Relaxed structures: Fm-3m HfN(100) on Pmmn Cu3Sn(001)

7 cells of HfN(100) on 3 of Cu3Sn(001), with [013] along [110]; the film is strained by +2.0% and −3.6% in the plane and +0.5% along its normal. The learned potential PET-MAD placed the film on the substrate, for up to three pairs of terminations. DFT then relaxed up to 6 Å on each side of the interface, with the rest of the substrate held and the rest of the film rigid, and the same atoms of each slab alone.

The strained slab of Fm-3m HfN(100) alone (42 Hf and 42 N atoms), relaxed in r2SCAN+rVV10:
84
Lattice="4.282 5.4595 0 -8.5639 5.4595 0 0 0 25.6" pbc="T T F"
N -0.876 0.832 7.083
N -0.264 3.951 7.082
N -3.323 4.731 7.083
N -6.381 5.511 7.083
N 0.347 7.071 7.082
N -2.711 7.851 7.083
N -5.77 8.631 7.083
Hf 0.959 2.002 7.268
Hf -2.1 2.782 7.268
Hf -5.158 3.561 7.268
Hf 1.571 5.122 7.268
Hf -1.488 5.901 7.268
Hf -4.546 6.681 7.268
Hf -3.935 9.801 7.268
N 0.959 2.002 9.369
N -2.1 2.782 9.369
N -5.158 3.562 9.369
N 1.571 5.122 9.37
N -1.488 5.902 9.369
N -4.546 6.681 9.369
N -3.935 9.801 9.369
Hf -0.876 0.832 9.46
Hf -0.265 3.952 9.46
Hf -3.323 4.732 9.46
Hf -6.382 5.512 9.46
Hf 0.347 7.072 9.46
Hf -2.712 7.852 9.46
Hf -5.77 8.631 9.46
Hf 0.959 2.003 11.613
Hf -2.1 2.783 11.613
Hf -5.158 3.562 11.613
Hf 1.57 5.123 11.613
Hf -1.488 5.902 11.613
Hf -4.547 6.682 11.613
Hf -3.935 9.802 11.613
N -0.876 0.833 11.729
N -0.265 3.953 11.729
N -3.323 4.733 11.729
N -6.382 5.512 11.729
N 0.347 7.072 11.729
N -2.712 7.852 11.729
N -5.77 8.632 11.729
Hf -0.877 0.833 13.927
N 0.959 2.003 13.927
N -2.1 2.783 13.927
N -5.159 3.563 13.927
Hf -0.265 3.953 13.927
Hf -3.323 4.733 13.927
N 1.57 5.123 13.927
Hf -6.382 5.513 13.927
N -1.488 5.903 13.927
N -4.547 6.683 13.927
Hf 0.347 7.072 13.927
Hf -2.712 7.852 13.927
Hf -5.77 8.632 13.927
N -3.935 9.802 13.927
N -0.875 0.831 16.201
Hf 0.958 2.001 16.185
Hf -2.101 2.781 16.185
Hf -5.159 3.56 16.185
N -0.264 3.95 16.201
N -3.322 4.73 16.201
Hf 1.57 5.12 16.185
N -6.381 5.51 16.201
Hf -1.489 5.9 16.185
Hf -4.547 6.68 16.185
N 0.348 7.07 16.201
N -2.711 7.85 16.201
N -5.769 8.63 16.201
Hf -3.936 9.8 16.185
Hf -0.873 0.832 18.349
Hf -0.262 3.951 18.349
Hf -3.32 4.731 18.349
Hf -6.379 5.511 18.349
Hf 0.35 7.071 18.349
Hf -2.709 7.851 18.349
Hf -5.767 8.631 18.349
N 0.962 2.001 18.565
N -2.097 2.781 18.565
N -5.155 3.561 18.565
N 1.574 5.12 18.565
N -1.485 5.9 18.565
N -4.543 6.68 18.565
N -3.932 9.8 18.565
